Relaxed structures: CaI2 on PtSSe

In the stack, the two sheets are strained by up to about 3% to share a cell.

The stack (Ca12I24Pt19S19Se19), relaxed in r2SCAN+rVV10:
93
Lattice="15.6221 0 0 -7.8111 13.5292 0 0 0 23.8382" pbc="T T F"
S 4.114 0.479 6.986
S 10.274 1.188 6.987
S 0.824 1.905 6.981
S 6.99 2.611 6.994
S 13.152 3.325 6.986
S 3.702 4.036 6.99
S 9.866 4.747 6.993
S 0.41 5.462 6.992
S 6.579 6.167 6.991
S -2.876 6.885 6.993
S 3.286 7.593 6.991
S 9.458 8.304 6.986
S 0 9.019 6.995
S 6.168 9.727 6.979
S -3.284 10.444 6.99
S 2.873 11.152 6.986
S -6.574 11.867 6.976
S -0.411 12.578 6.992
S 5.751 13.293 6.975
Pt -0.001 0.001 8.204
Pt 6.167 0.712 8.227
Pt 12.332 1.423 8.215
Pt 2.877 2.137 8.221
Pt 9.045 2.849 8.229
Pt -0.413 3.56 8.221
Pt 5.757 4.271 8.23
Pt 11.922 4.985 8.227
Pt 2.468 5.696 8.229
Pt 8.633 6.409 8.226
Pt -0.821 7.121 8.233
Pt 5.346 7.831 8.221
Pt -4.111 8.545 8.225
Pt 2.056 9.257 8.228
Pt 8.224 9.97 8.211
Pt -1.234 10.68 8.231
Pt 4.934 11.392 8.21
Pt -4.522 12.107 8.217
Pt 1.644 12.817 8.223
Se 2.046 0.237 9.576
Se 8.225 0.947 9.596
Se 14.388 1.654 9.575
Se 4.929 2.372 9.595
Se 11.103 3.08 9.591
Se 1.639 3.793 9.591
Se 7.812 4.511 9.599
Se -1.646 5.218 9.596
Se 4.524 5.935 9.596
Se 10.689 6.649 9.596
Se 1.236 7.357 9.6
Se 7.403 8.078 9.585
Se -2.058 8.784 9.6
Se 4.119 9.496 9.585
Se -5.348 10.214 9.582
Se 0.827 10.918 9.597
Se 6.991 11.634 9.566
Se -2.47 12.344 9.593
Se 3.707 13.049 9.579
I 2.924 0.169 13.307
I 10.717 0.177 13.303
I -0.988 2.435 13.308
I 6.821 2.426 13.288
I 2.917 4.683 13.292
I 10.725 4.683 13.292
I -0.99 6.937 13.288
I 6.815 6.928 13.297
I -4.893 9.18 13.301
I 2.904 9.189 13.298
I -0.992 11.442 13.291
I 6.816 11.441 13.319
Ca 0.311 0.171 15.071
Ca 8.119 0.17 15.067
Ca 4.217 2.427 15.068
Ca 12.025 2.427 15.069
Ca 0.311 4.683 15.068
Ca 8.121 4.679 15.067
Ca -3.594 6.933 15.067
Ca 4.215 6.934 15.068
Ca 0.308 9.189 15.067
Ca 8.122 9.186 15.07
Ca -3.593 11.443 15.069
Ca 4.212 11.444 15.07
I 5.518 0.17 16.828
I 13.327 0.17 16.827
I 1.612 2.425 16.827
I 9.422 2.425 16.828
I -2.295 4.68 16.828
I 5.517 4.679 16.828
I 1.611 6.934 16.828
I 9.422 6.934 16.828
I -2.294 9.189 16.828
I 5.516 9.188 16.827
I -6.199 11.444 16.827
I 1.611 11.445 16.828
